Relaxed structures: amorphous Zr64Y20Hf16 oxynitride with 50% N

A learned potential made each cell by melting and quenching, and DFT then relaxed it at 0 K.

A cell of the glass, with its volume free (Hf6N30O29Y8Zr25), relaxed in r2SCAN+rVV10:
98
Lattice="11.0456 0 0 0 11.0456 0 0 0 11.0456" pbc="T T T"
Zr 6.222 9.563 0.191
Y 10.326 1.436 0.492
Zr 1.859 4.24 0.474
Y 5.561 4.472 0.546
O 6.521 0.46 0.602
O 4.288 9.428 0.628
N 11.031 3.5 0.934
Zr 8.109 6.896 0.891
O 3.531 1.451 1.175
Hf 10.645 9.351 1.329
Hf 2.696 10.634 1.314
N 1.606 8.703 1.507
O 3.516 4.201 1.572
O 0.705 0.198 1.702
O 6.77 8.673 1.897
O 9.174 10.793 1.914
N 6.502 5.964 2.039
Zr 7.478 1.452 2.112
N 9.468 8.01 2.343
N 6.287 3.088 2.469
O 9.289 2.237 2.81
O 9.078 5.091 2.766
Zr 10.688 3.757 2.876
Y 4.142 2.59 3.014
O 0.798 5.382 3.269
Zr 5.439 7.361 3.252
N 3.538 10.089 3.298
O 6.695 0.171 3.429
Hf 7.211 4.651 3.486
Zr 2.115 8.612 3.489
Zr 8.161 9.417 3.557
N 3.407 7.001 3.656
Y 10.723 0.738 3.836
O 1.081 2.549 3.945
Zr 10.046 6.677 3.925
N 0.874 10.038 4.542
O 3.53 4.176 4.577
N 6.156 6.017 4.637
N 6.393 8.672 4.597
Zr 5.167 10.419 4.597
Hf 2.181 5.781 4.749
N 9.184 10.678 4.9
N 9.032 8.101 5.016
N 4.032 1.312 5.156
N 0.627 7.155 5.263
O 6.405 3.405 5.487
N 9.028 5.458 5.518
Zr 2.332 2.743 5.689
Zr 7.434 7.166 5.913
Zr 2.36 10.701 5.882
Hf 10.574 9.211 5.955
Zr 5.099 5.02 6.062
N 9.514 2.348 6.198
O 6.394 0.086 6.306
N 4.049 9.493 6.416
N 1.255 4.352 6.52
Zr 8.51 0.61 6.556
O 3.49 6.289 6.619
Zr 5.407 1.906 6.744
Zr 8.232 3.85 6.836
N 1.633 1.269 6.938
Zr 10.781 5.817 6.909
N 1.364 9.37 7.101
O 4.061 3.444 7.199
N 6.568 5.627 7.347
Hf 2.844 8.095 7.635
O 7.087 8.35 7.621
N 9.69 10.327 7.613
Y 0.044 2.592 7.849
N 7.251 2.204 7.866
Zr 5.506 9.776 7.86
O 1.314 6.524 8.132
O 9.916 7.499 8.076
N 9.743 4.466 8.286
Y 2.785 4.887 8.44
O 4.834 0.755 8.544
Zr 8.736 9.038 8.927
Y 0.752 10.479 8.934
N 4.604 8.318 8.977
Zr 6.223 6.656 9.12
O 7.128 10.509 9.32
O 10.721 1.299 9.509
O 1.92 8.499 9.536
Zr 6.896 1.54 9.745
N 2.251 3.193 9.807
Zr 0.17 7.219 9.804
O 4.505 5.785 10.003
Zr 3.549 1.67 10.081
O 2.393 0.046 10.346
O 5.346 2.661 10.345
Zr 9.15 4.434 10.293
N 7.336 5.284 10.425
N 7.361 8.024 10.367
N 10.335 9.168 10.365
O 1.773 5.995 10.628
Y 3.291 7.638 10.89
O 8.318 2.37 11.038
N 9.912 6.172 10.982

A cell of the glass, with its volume free (Hf6N30O31Y8Zr26), relaxed in r2SCAN+rVV10:
101
Lattice="11.0773 0 0 0 11.0773 0 0 0 11.0773" pbc="T T T"
N 5.37 2.882 0.049
N 4.101 0.672 0.623
N 8.855 7.506 0.631
Zr 7.268 3.398 0.697
Y 9.049 0.492 0.842
O 0.454 7.318 0.812
O 7.042 10.326 0.948
Y 2.05 10.688 0.859
Zr 0.525 2.675 1.009
O 6.497 5.222 1.033
O 3.284 8.82 1.045
N 3.27 6.137 1.148
O 10.789 10.18 1.071
O 2.803 3.184 1.196
Zr 7.152 8.3 1.458
Zr 10.066 5.925 1.684
N 0.474 4.516 1.898
Hf 4.581 2.363 2.011
N 9.779 2.199 2.274
O 1.381 1.231 2.418
Zr 2.429 4.835 2.389
N 6.615 2.897 2.62
N 5.754 7.237 2.629
Zr 3.819 7.759 2.719
Zr 10.614 9.151 2.812
N 8.449 5.245 3.035
Zr 6.2 5.295 3.244
N 8.251 8.849 3.257
N 10.624 7.089 3.493
N 1.506 9.084 3.457
O 4.585 1.053 3.564
Hf 8.46 3.212 3.631
N 4.322 3.964 3.568
Hf 0 1.612 3.908
N 2.849 6.298 3.979
N 10.127 10.775 4.124
Y 2.973 10.776 4.212
Zr 8.643 7.009 4.328
O 4.224 9.024 4.276
O 7.491 1.152 4.567
O 1.302 3.435 4.655
Hf 1.217 7.359 4.673
Zr 8.074 10.255 4.749
Zr 5.608 2.343 4.841
N 6.762 6.444 5.109
N 9.757 2.672 5.181
O 1.233 0.716 5.335
Zr 2.958 4.6 5.326
N 7.116 3.763 5.413
Y 5.38 8.031 5.838
O 9.426 5.825 5.853
O 3.781 2.736 6.042
O 9.209 8.627 5.96
Zr 10.917 10.297 6.052
Zr 11.017 4.076 6.152
N 6.602 9.884 6.231
N 1.224 5.724 6.258
O 3.493 11.057 6.257
N 0.867 8.531 6.439
Zr 8.205 1.937 6.533
Zr 7.475 5.383 6.767
N 6.138 1.772 6.929
N 9.194 0.061 7.025
O 3.996 5.09 6.992
Hf 2.216 1.473 7.088
Zr 5.163 0.003 7.39
Zr 10.354 7.128 7.358
O 3.952 8.898 7.618
N 0.932 3.042 7.667
Hf 4.901 3.368 7.82
N 6.597 7.358 7.904
Zr 7.99 9.521 7.914
N 0.95 10.972 7.866
Zr 1.962 9.099 8.095
O 9.249 2.531 8.155
N 9.406 5.377 8.235
O 6.461 4.514 8.45
Y 2.097 5.301 8.434
N 3.887 1.458 8.503
N 9.212 8.084 8.71
Zr 10.394 0.888 8.785
O 0.92 7.301 8.879
Zr 5.277 8.195 9.102
N 6.166 10.177 9.098
O 3.68 4.036 9.38
Zr 10.177 3.959 9.454
O 3.577 6.868 9.512
Y 7.994 6.429 9.833
O 9.38 10.598 9.795
O 1.664 9.37 10.144
O 0.877 4.46 10.152
Zr 3.323 2.199 10.348
Y 10.431 8.677 10.458
O 10.24 2.087 10.574
O 1.531 1.325 10.656
Zr 5.962 0.436 10.765
O 7.618 1.593 10.763
Y 4.805 5.346 10.804
O 6.115 7.431 10.768
O 8.986 4.634 11.029
Zr 2.237 7.452 11.018

A cell of the glass, with its volume free (Hf7N30O31Y8Zr25), relaxed in r2SCAN+rVV10:
101
Lattice="11.028 0 0 0 11.028 0 0 0 11.028" pbc="T T T"
O 7.742 0.427 0.354
N 7.146 4.875 0.498
N 10.856 0.034 0.584
N 2.51 4.772 0.81
Y 4.121 8.894 0.879
O 4.841 2.582 0.986
N 9.546 2.579 0.971
O 5.399 10.88 1.13
N 2.203 1.994 1.177
Hf 1.402 6.465 1.202
N 8.175 8.661 1.199
O 4.846 5.904 1.316
Zr 9.262 4.476 1.416
Zr 6.729 6.942 1.438
O 11.014 8.108 1.632
N 2.761 10.472 1.702
Hf 5.504 4.162 2.145
Zr 7.224 10.426 2.105
Zr 10.553 1.336 2.222
Zr 3.997 0.958 2.332
Zr 2.088 3.574 2.434
N 0.136 5.206 2.449
O 2.621 7.539 2.43
O 5.606 8.324 2.458
O 8.404 6.16 2.646
Zr 9.274 7.96 2.847
Y 1.355 9.33 2.94
O 7.271 3.587 2.993
N 8.769 0.665 3.145
N 3.998 3.301 3.418
O 6.058 5.76 3.454
N 0.529 2.744 3.589
N 5.929 0.651 3.733
O 0.279 0.05 3.785
Y 4.284 6.992 3.814
N 7.895 9.219 4.031
O 10.608 8.713 4.115
Zr 7.675 1.971 4.239
N 2.996 0.76 4.369
Hf 10.919 4.514 4.504
Hf 7.825 5.228 4.471
N 9.037 3.612 4.947
Zr 9.583 10.391 4.93
O 1.972 8.701 5.032
Zr 1.043 1.424 5.077
O 1.41 5.765 5.148
O 9.636 6.329 5.066
Zr 6.415 10.176 5.146
Hf 4.394 2.192 5.21
O 4.798 8.781 5.174
Zr 3.246 10.162 5.71
Zr 0.346 7.598 5.755
N 4.274 5.974 5.904
N 7.801 0.531 6.006
N 6.22 2.968 6.046
N 10.445 0.803 6.176
O 7 5.868 6.151
O 0.661 3.33 6.286
N 4.912 0.402 6.51
N 10.006 8.95 6.637
O 3.527 3.392 6.66
Zr 2.457 5.317 6.919
O 2.081 0.462 6.982
Zr 5.471 4.68 7.044
Y 9.484 2.754 7.081
Zr 4.864 7.702 7.086
Y 8.469 7.222 7.286
Hf 6.585 1.359 7.361
O 6.671 8.624 7.483
N 3.427 9.074 7.534
N 0.963 6.76 7.628
Zr 10.611 10.519 7.906
Zr 1.531 2.293 8.041
O 9.396 4.978 7.991
N 3.755 6.439 8.39
Hf 3.843 10.937 8.528
O 6.443 5.714 8.638
N 10.801 1.697 8.802
N 7.687 2.611 8.928
N 1.719 4.197 8.89
O 5.822 0.236 9.062
Zr 0.105 5.49 9.065
Zr 2.319 8.064 9.126
N 9.098 10.431 9.242
O 0.763 9.532 9.25
O 8.699 7.6 9.381
N 2.849 1.471 9.461
Zr 7.91 4.634 9.588
Y 7.19 9.307 9.637
O 4.761 3.942 9.664
N 3.227 9.815 10.071
Zr 4.741 5.976 10.171
Zr 9.496 1.159 10.356
O 0.632 6.995 10.366
Zr 3.022 3.292 10.549
Y 6.216 1.721 10.635
O 9.754 5.043 10.606
O 5.875 7.715 10.662
Y 10.16 8.771 10.673
O 3.105 7.222 10.835
Zr 1.853 0.2 10.998

A cell of the glass, with its volume free (Hf6N30O29Y8Zr25), relaxed in r2SCAN+rVV10:
98
Lattice="11.0723 0 0 0 11.0723 0 0 0 11.0723" pbc="T T T"
N 8.427 4.295 0.031
Y 7.907 8.422 0.015
O 0.119 1.372 0.121
O 8.538 1.597 0.233
Hf 2.934 9.573 0.192
O 0.331 4.13 0.273
O 3.697 5.528 0.377
N 5.601 2.287 0.638
O 2.781 2.543 0.606
O 4.156 11.019 0.742
N 7.12 10.414 0.833
O 4.133 8.105 0.998
Zr 9.927 5.377 1.071
Zr 0.052 8.666 1.298
Zr 7.102 3.437 1.504
Zr 0.965 2.599 1.622
O 0.258 6.749 1.841
N 1.71 9.616 1.968
Zr 8.658 0.517 2.058
O 7.698 7.95 2.115
Zr 4.182 1.436 2.202
Zr 4.167 6.027 2.267
Zr 6.061 9.547 2.518
N 9.992 9.913 2.485
O 10.479 1.618 2.75
N 5.97 4.915 2.74
N 8.829 5.061 2.837
N 7.888 2.269 3.051
N 0.415 4.072 3.138
N 2.18 1.643 3.173
Zr 7.338 6.509 3.345
O 2.503 6.733 3.251
N 4.527 10.595 3.307
Zr 0.744 11.022 3.345
O 3.428 4.277 3.379
N 5.306 7.63 3.536
Y 3.164 8.808 3.614
N 7.53 10.571 3.604
Zr 0.692 6.065 3.708
N 5.202 1.919 3.921
Zr 9.538 3.371 3.915
Zr 5.142 3.899 4.428
O 10.597 7.567 4.474
Hf 1.972 3.256 4.565
Hf 9.069 9.45 4.552
N 2.082 10.38 4.706
Hf 6.97 1.038 4.916
O 10.556 10.811 5.037
Zr 3.77 0.604 5.096
N 7.77 7.579 5.171
O 1.595 5.154 5.458
O 8.797 2.054 5.551
Zr 5.419 7.495 5.722
N 9.495 4.685 5.786
N 4.704 5.59 5.925
O 0.588 2.627 5.974
N 3.381 2.666 5.959
O 6.441 3.128 6.007
O 5.44 0.122 6.118
Zr 9.477 6.87 6.108
N 3.37 8.188 6.166
N 8.081 10.608 6.176
Y 1.234 9.603 6.505
Zr 9.714 0.606 6.785
Zr 2.733 6.358 6.782
N 10.02 8.813 6.831
Zr 8.187 3.522 7.039
O 2.989 11.069 7.098
Zr 0.152 4.48 7.168
Y 4.871 3.927 7.549
N 5.931 8.509 7.529
Zr 2.051 1.904 7.574
N 0.713 6.466 7.577
Zr 7.938 9.073 7.585
N 0.409 0.292 7.884
Zr 4.603 9.989 7.859
O 8.579 7.016 8.05
O 8.751 1.905 8.234
O 6.844 4.46 8.36
O 9.507 4.513 8.457
N 0.869 3.276 8.64
O 3.532 5.62 8.563
N 3.568 2.729 8.866
Y 10.621 7.811 8.962
O 5.537 0.281 9.161
O 3.703 8.92 9.42
N 8.517 9.929 9.385
Hf 8.064 5.616 9.558
O 2.495 0.244 9.94
Hf 0.582 11.049 9.854
Y 9.954 2.885 9.969
Y 4.546 7.005 10.012
Y 2.37 4.217 10.097
Zr 7.369 0.385 10.206
Zr 4.232 1.506 10.318
O 6.639 6.847 10.314
N 0.793 9.11 10.433
N 9.547 6.917 10.757

A cell of the glass, with its volume free (Hf6N29O29Y7Zr25), relaxed in r2SCAN+rVV10:
96
Lattice="11.0083 0 0 0 11.0083 0 0 0 11.0083" pbc="T T T"
N 2.143 2.724 0.059
O 1.847 10.256 0.139
N 10.788 4.582 0.424
O 10.317 1.689 0.464
O 6.216 7.763 0.457
N 3.076 7.489 0.634
Zr 3.849 3.805 0.793
O 7.862 3.959 0.778
N 0.264 7.878 0.836
N 8.664 6.565 1.118
N 8.713 9.907 1.18
N 5.481 5.293 1.391
Hf 0.796 2.576 1.614
Hf 5.423 0.548 1.709
Zr 4.782 7.257 1.76
Zr 9.271 0.638 1.916
Zr 1.699 6.69 2.041
N 4.706 2.452 2.102
Zr 9.547 8.315 2.096
Zr 1.726 9.908 2.069
N 7.298 1.472 2.295
Zr 9.532 4.995 2.272
O 3.713 10.421 2.32
Zr 6.7 3.502 2.354
N 0.922 0.754 2.574
N 2.544 4.505 2.598
N 10.672 3.349 3.19
N 11.003 6.12 3.219
O 6.047 10.28 3.157
N 2.895 7.822 3.331
N 10.936 9.322 3.348
N 8.003 4.364 3.71
O 9.259 0.852 3.911
Hf 3.925 3.381 3.884
O 5.419 7.499 3.852
O 8.592 7.469 3.917
Zr 4.206 9.552 4.238
Zr 1.05 4.532 4.257
Zr 7.128 0.561 4.392
Zr 0.422 0.006 4.572
N 5.15 4.877 4.612
Zr 7.074 6.364 4.65
O 5.461 2.086 4.667
Hf 9.546 2.891 4.848
Y 10.627 7.657 4.901
Zr 3.698 6.637 5.06
N 2.563 10.639 5.105
N 2.483 2.951 5.243
O 1.649 6.29 5.448
O 5.523 10.603 5.518
O 7.836 2.164 5.838
O 8.117 10.459 5.768
N 10.691 1.387 5.929
Zr 6.326 3.616 5.963
N 10.866 4.081 5.965
N 3.887 8.382 6.159
O 0.295 9.393 6.193
Y 4.116 1.151 6.335
N 7.569 5.15 6.34
O 6.713 7.652 6.472
Zr 1.125 2.585 6.836
N 9.78 7.101 7.016
O 4.018 5.819 7.068
Zr 2.125 9.706 7.095
Zr 6.703 9.744 7.055
Y 0.646 5.774 7.295
Y 9.06 1.09 7.449
N 5.161 2.898 7.503
O 2.327 0.762 7.732
Zr 7.955 6.43 7.792
O 5.419 0.183 7.949
Zr 4.67 7.553 7.978
Zr 9.992 8.929 8.082
N 2.027 4.013 8.171
N 8.373 10.199 8.359
Zr 4.188 4.406 8.524
O 10.716 2.174 8.702
O 3.097 8.549 8.667
O 6.121 8.663 8.748
N 0.697 9.723 8.807
O 7.799 2.159 8.963
O 5.873 5.925 9.047
Zr 5.928 1.656 9.2
N 0.826 6.486 9.422
O 8.625 5.271 9.477
O 8.901 7.863 9.554
Y 1.176 0.786 9.738
Hf 1.474 4.497 10.047
O 5.036 3.181 10.183
Y 9.275 3.223 10.169
Zr 1.741 8.297 10.245
O 3.305 5.168 10.292
Y 7.4 9.43 10.374
Hf 10.116 6.517 10.587
O 5.957 0.26 10.811
Zr 6.953 5.849 10.999

A cell of the glass, with its volume free (Hf7N30O31Y8Zr25), relaxed in r2SCAN+rVV10:
101
Lattice="11.2077 0 0 0 11.2077 0 0 0 11.2077" pbc="T T T"
Zr 6.562 4.267 0.058
N 4.71 10.848 0.113
N 4.955 2.809 0.185
O 7.452 11.188 0.249
N 7.419 8.345 0.439
Zr 3.399 1.195 0.506
O 10.32 8.794 0.46
Hf 9.593 4.231 0.709
N 2.41 4.85 0.764
Zr 0.227 0.8 0.87
O 5.033 5.745 0.879
Y 2.745 9.125 1.031
N 0.033 2.861 1.265
N 10.729 6.014 1.33
N 7.77 5.489 1.429
Zr 6.303 7.097 1.632
Zr 6.12 10.244 1.569
N 2.002 11.166 1.696
Zr 4.098 3.992 1.779
O 2.997 2.404 2.127
N 4.858 8.582 2.099
Y 9.394 7.71 2.291
Zr 1.459 5.732 2.36
O 10.208 0.676 2.731
O 8.992 3.466 2.655
N 2.089 7.705 2.763
O 5.453 0.412 2.947
O 7.864 9.539 2.912
N 5.896 3.573 3.025
Zr 10.705 2.68 3.259
Zr 7.637 4.794 3.398
N 3.403 5.272 3.517
Zr 4.021 7.339 3.614
Y 2.658 1.041 3.698
O 10.517 9.089 3.666
O 0.414 4.609 3.794
N 6.061 6.403 3.99
Zr 9.113 10.557 4.021
N 8.947 6.38 4.153
Hf 6.103 1.773 4.26
Y 1.26 8.703 4.549
O 0.819 1.722 4.605
Hf 4.948 4.588 4.687
O 2.594 10.445 4.839
O 4.242 2.514 4.865
N 7.894 0.806 5.123
O 9.973 3.348 5.309
Hf 10.527 5.645 5.304
O 3.579 8.11 5.391
N 6.875 3.62 5.518
O 0.912 6.813 5.58
Zr 7.827 7.48 5.594
N 8.768 9.432 5.95
O 5.379 0.624 6.003
Zr 4.016 10.259 6.192
Zr 8.384 2.564 6.338
O 5.957 9.201 6.253
Hf 0.534 2.699 6.355
O 2.417 3.252 6.565
O 4.579 5.177 6.644
N 9.44 6.789 6.782
Zr 7.272 10.747 6.86
Zr 4.117 2.143 7.019
O 0.115 4.646 7.032
Y 2.226 5.342 7.024
Y 4.829 7.426 7.2
O 6.877 6.714 7.295
N 3 0.542 7.578
Zr 9.936 8.676 7.583
Zr 6.425 4.506 7.807
O 3.496 9.182 7.765
N 11.104 1.644 7.88
O 0.518 9.766 7.886
N 8.504 3.893 7.959
O 8.162 1.145 8.059
N 5.516 2.778 8.316
O 2.99 6.839 8.273
Zr 9.827 5.334 8.451
O 5.949 10.922 8.531
O 0.032 7.258 8.732
Hf 1.304 0.379 8.753
Zr 1.812 8.362 8.87
N 8.444 9.146 8.884
O 2.421 4.483 9.147
Zr 9.57 2.15 9.362
Zr 4.516 9.938 9.462
N 6.24 5.456 9.638
Zr 7.152 7.432 9.641
N 5.176 8.054 9.614
O 2.359 10.069 9.949
Y 6.373 1.418 9.978
N 10.641 4.047 9.984
O 9.104 6.406 10.044
Y 3.654 5.991 10.271
N 10.259 0.369 10.408
N 1.762 1.569 10.493
Zr 1.372 3.625 10.616
Zr 8.874 9.985 10.73
N 8.139 2.989 10.823
N 1.841 7.531 10.775
Hf 11.019 7.117 10.861
